Relaxed surfaces of Sn4P4KCs3 (P63mc)

Miller indices refer to the conventional cell with roughly a = 8.1 Å, c = 13.7 Å. A slab's termination, or an adsorbate's site, needn't be the most stable one. Unless it was free, the lattice is the bulk crystal's, which may come from another functional.

A (0001) slab (12 Cs, 4 K, 16 P and 16 Sn atoms), relaxed in r2SCAN with the first 16 atoms held:
48
Lattice="8.1488 0 0 0 14.1141 0 0 0 30.1182" pbc="T T F"
P 2.079 1.2 12.537
P 6.07 1.2 12.537
P 4.074 4.657 12.537
P 1.996 8.257 12.537
P 6.153 8.257 12.537
P 0 11.714 12.537
P 0 4.705 12.596
P 4.074 11.762 12.596
K 4.074 2.352 14.885
K 0 9.409 14.885
Cs 0 2.324 15.059
Cs 2.062 5.895 15.059
Cs 6.087 5.895 15.059
Cs 4.074 9.381 15.059
Cs 2.012 12.952 15.059
Cs 6.136 12.952 15.059
Cs 2.088 8.19 8.492
Cs 6.125 1.038 8.588
Cs 2.024 1.053 8.593
Sn 6.09 10.593 11.197
Sn 2.014 3.595 11.275
Sn 6.135 3.585 11.272
Sn 8.115 7.027 11.278
Sn 2.059 10.639 11.278
Sn 4.109 7.054 11.354
Sn 4.075 14.04 11.379
Sn 0 14.069 11.442
Sn 8.1 0.015 18.104
Sn 4.08 0.088 18.158
Sn 1.989 10.541 18.166
Sn 6.213 10.527 18.209
Sn 2.125 3.479 18.254
Sn 6.024 3.473 18.271
Sn 4.08 7.073 18.284
Sn 0.017 7.168 18.278
P 1.996 12.966 19.273
P 0 2.314 19.398
P 4.079 9.449 19.431
P 6.107 12.931 19.356
P 2.037 5.889 19.464
P 6.127 5.886 19.488
P 4.067 2.271 19.61
P 0.075 9.473 19.593
K 3.94 11.91 21.294
K 0.039 4.604 21.368
Cs 4.018 4.628 21.846
Cs 6.161 8.394 21.828
Cs 8.144 14.019 21.875

A (10-10) slab (12 Cs, 4 K, 16 P and 16 Sn atoms), relaxed in r2SCAN:
48
Lattice="8.1488 0 0 0 13.7382 0 0 0 30.5978" pbc="T T F"
Cs 2.029 10.092 8.94
Cs 6.12 10.092 8.94
Sn 4.074 13.68 8.925
Sn 0 13.646 8.964
P 2.026 1.434 9.523
P 6.123 1.434 9.523
Cs 4.074 4.416 9.489
K 0 3.841 10.51
P 0 7.785 10.516
P 4.074 7.991 10.599
Sn 2.058 6.845 11.78
Sn 6.091 6.845 11.78
Sn 2.071 13.631 11.753
Sn 6.078 13.631 11.753
Cs 0 10.409 12.822
P 0 1.152 12.865
P 4.074 1.199 12.864
K 4.074 10.28 12.881
Cs 2.059 3.708 14.029
Cs 6.09 3.708 14.029
P 2.072 7.988 14.207
P 6.077 7.988 14.207
Sn 4.074 13.637 15.158
Sn 0 13.698 15.224
Sn 0 6.829 15.373
Sn 4.074 6.768 15.44
P 2.072 1.119 16.391
P 6.077 1.119 16.391
Cs 2.059 10.577 16.569
Cs 6.09 10.577 16.569
K 4.074 3.411 17.717
P 0 8.022 17.733
P 4.074 8.068 17.733
Cs 0 3.54 17.775
Sn 2.071 6.762 18.845
Sn 6.078 6.762 18.845
Sn 2.058 13.714 18.818
Sn 6.091 13.714 18.818
P 4.074 1.122 19.999
P 0 0.916 20.082
K 0 10.71 20.088
P 2.026 8.303 21.075
P 6.123 8.303 21.075
Cs 4.074 11.285 21.109
Sn 0 6.777 21.633
Cs 2.029 3.223 21.658
Cs 6.12 3.223 21.658
Sn 4.074 6.81 21.672

A (0001) slab (6 Cs, 2 K, 8 P and 8 Sn atoms), relaxed in r2SCAN with the first 12 atoms held:
24
Lattice="8.1488 0 0 -4.0744 7.057 0 0 0 27.0167" pbc="T T F"
K 0 4.705 11.784
Cs 2.012 1.162 11.958
Cs 6.136 1.162 11.958
Cs 4.074 4.733 11.958
Sn 0 0 15.147
Sn -1.992 3.554 15.059
Sn 1.992 3.554 15.059
Sn 0 7.005 15.059
P 2.079 1.2 16.304
P 6.07 1.2 16.304
P 4.074 4.657 16.304
P 0 4.705 16.364
Sn 0 0 8.303
Sn -2.021 3.538 8.279
Sn 2.021 3.538 8.279
Sn 0 7.038 8.279
P 4.074 2.352 9.472
P 0 2.376 9.554
P -2.017 5.869 9.554
P 2.017 5.869 9.554
K 4.074 2.352 18.41
Cs 0 2.334 18.767
Cs -2.053 5.89 18.767
Cs 2.053 5.89 18.767

A (11-20) slab (18 Cs, 6 K, 24 P and 24 Sn atoms), relaxed in r2SCAN with the first 24 atoms held:
72
Lattice="13.7382 0 0 0 14.1141 0 0 0 26.6108" pbc="T T F"
P 1.157 1.2 12.268
Cs 10.549 1.162 12.334
Sn 6.781 3.503 12.264
Cs 3.68 5.895 12.285
Cs 10.549 8.219 12.285
Sn 13.65 10.611 12.264
P 8.026 12.914 12.268
Cs 3.68 12.952 12.334
Sn 13.65 3.554 12.354
P 8.026 5.857 12.351
P 1.157 8.257 12.351
Sn 6.781 10.56 12.354
Sn 0 0 14.346
Sn 6.869 0 14.346
Cs 3.68 2.324 14.346
P 8.026 2.4 14.346
P 1.217 4.705 14.346
K 10.375 4.705 14.346
Sn 13.65 7.005 14.346
Sn 6.781 7.109 14.346
K 3.505 9.409 14.346
P 8.086 9.409 14.346
P 1.157 11.714 14.346
Cs 10.549 11.79 14.346
Cs 10.251 0.962 7.544
Cs 3.553 6.095 7.534
Cs 10.422 8.019 7.534
Cs 3.382 13.152 7.544
Sn 0.369 3.601 8.002
Sn 7.238 10.513 8.002
P 0.457 1.148 8.191
P 7.326 12.966 8.191
P 7.814 5.761 8.272
P 0.945 8.353 8.272
Sn 6.433 3.818 9.009
Sn 13.302 10.296 9.009
K 3.191 2.289 10.047
Cs 10.567 4.662 10.044
Cs 3.698 9.452 10.044
K 10.06 11.825 10.047
P 8.11 2.256 10.215
P 1.019 4.714 10.238
P 7.888 9.4 10.238
P 1.241 11.858 10.215
Sn 6.744 6.994 10.282
Sn 13.613 7.12 10.282
Sn 6.673 0.074 10.367
Sn 13.542 14.04 10.367
Sn 13.534 3.568 16.231
Sn 6.665 10.546 16.231
Cs 10.472 1.188 16.385
P 7.943 5.888 16.406
P 1.074 8.226 16.406
Cs 3.603 12.926 16.385
P 1.069 1.219 16.464
Sn 6.796 3.498 16.462
Sn 13.665 10.616 16.462
P 7.938 12.895 16.464
Cs 3.701 5.815 16.693
Cs 10.57 8.299 16.693
Sn 6.489 0.607 17.818
Sn 13.358 13.507 17.818
P 8.099 2.38 18.409
P 0.562 4.674 18.444
P 7.431 9.441 18.444
P 1.23 11.734 18.409
Sn 7.388 6.99 18.677
Sn 0.519 7.124 18.677
K 2.66 2.263 18.951
K 9.529 11.851 18.951
Cs 10.618 4.567 19.226
Cs 3.749 9.547 19.226
